Relaxed structures from a DFT study of a free-standing 1.48 nm thick (110) film of IrAl (Pm-3m); 7 atomic layers

They can include metastable forms, forms that only their symmetry keeps from distorting, and reference structures, such as a clean host or a free molecule. Many lattices were held, and may come from another functional.

A film (7 Al and 7 Ir atoms), relaxed in PBEsol:
14
Lattice="2.994 0 0 0 4.2341 0 0 0 27.7" pbc="T T F"
Al 1.497 2.117 7.366
Ir 0 0 7.611
Al 1.497 0 9.59
Ir 0 2.117 9.681
Al 1.497 2.117 11.728
Ir 0 0 11.755
Al 1.497 0 13.85
Ir 0 2.117 13.85
Ir 0 0 15.945
Al 1.497 2.117 15.972
Ir 0 2.117 18.019
Al 1.497 0 18.11
Ir 0 0 20.089
Al 1.497 2.117 20.334

A film (7 Al and 7 Ir atoms), relaxed in r2SCAN:
14
Lattice="2.994 0 0 0 4.2341 0 0 0 27.7" pbc="T T F"
Al 1.497 2.117 7.38
Ir 0 0 7.597
Al 1.497 0 9.58
Ir 0 2.117 9.678
Al 1.497 2.117 11.725
Ir 0 0 11.752
Al 1.497 0 13.85
Ir 0 2.117 13.85
Ir 0 0 15.948
Al 1.497 2.117 15.975
Ir 0 2.117 18.022
Al 1.497 0 18.12
Ir 0 0 20.103
Al 1.497 2.117 20.32
